RaSr2F6 (I4/mmm)

The starting structure is a guess, made by putting other elements into another crystal's structure, with its cell estimated from like compounds, by learned potentials and a fit to DFT's volumes.

HSE06: hybrid DFT (our DFT code), gave the structure
r2SCAN: meta-GGA DFT (our DFT code), relaxed for itself
PET-MAD-S 1.6+D3(BJ): machine-learned potential, relaxed for itself

Computing times, on virtual CPUs of a shared AMD EPYC server
Method | k-points | One run
HSE06 (our DFT code) | 6×6×6 | 42 s on 6 CPUs
HSE06 (VASP) | 4×4×4 | not given
r2SCAN (our DFT code) | 6×6×6 | 53 s on 1 CPU
r2SCAN+rVV10 (our DFT code) | 6×6×6 | 28 s on 1 CPU
HSE12 (our DFT code) | 4×4×4 | 63 s on 2 CPUs
PET-MAD-S 1.6+D3(BJ) | n/a | under 1 s on 1 CPU
One run is the wall time to compute the 9-atom cell from scratch, at fixed geometry with those k-points, plus any analysis of its bands, orbitals and charges, which differs between methods. Semilocal runs correct the energies, forces and stresses of HSE06 (VASP) for a coarse k-mesh, and a single run's time leaves them out.

Spin-orbit coupling is left out of the properties listed below, though the crystal holds Ra.

Band gap (eV): HSE06 gives 7.99, r2SCAN gives 6.64
Formation energy (eV/atom): HSE06 gives −3.998, r2SCAN gives −4.158, PET-MAD-S 1.6+D3(BJ) gives −4.233
Volume per atom (Å³): HSE06 gives 18.08, r2SCAN gives 17.92, PET-MAD-S 1.6+D3(BJ) gives 17.82
Bulk modulus (GPa): PET-MAD-S 1.6+D3(BJ) gives 59
Harmonic-mean electron mass (m_e): r2SCAN gives 0.574

In HSE06 the gap is indirect; the valence edge is mainly F p; the conduction edge is mainly F s, Ra s and Sr s.

At 0 K, PBEsol in our DFT code finds no imaginary vibration at the zone centre, though PET-MAD-S 1.6+D3(BJ) finds it unstable, with imaginary vibration in a supercell of 36 atoms (down to 90i cm⁻¹).

The crystal is tetragonal (I4/mmm). Its primitive cell in extended XYZ format, in Å:
9
Lattice="0 -4.2248 0 -4.2248 0 0 2.1124 -2.1124 -9.1185" pbc="T T T"
F -2.112 -4.225 -4.559
F 0 -2.112 -4.559
F -2.112 -4.225 -7.419
F 0 -2.112 -1.699
F 0 -2.112 -7.419
F -2.112 -4.225 -1.699
Sr -2.112 -2.112 -3.137
Sr 0 -4.225 -5.981
Ra 0 0 0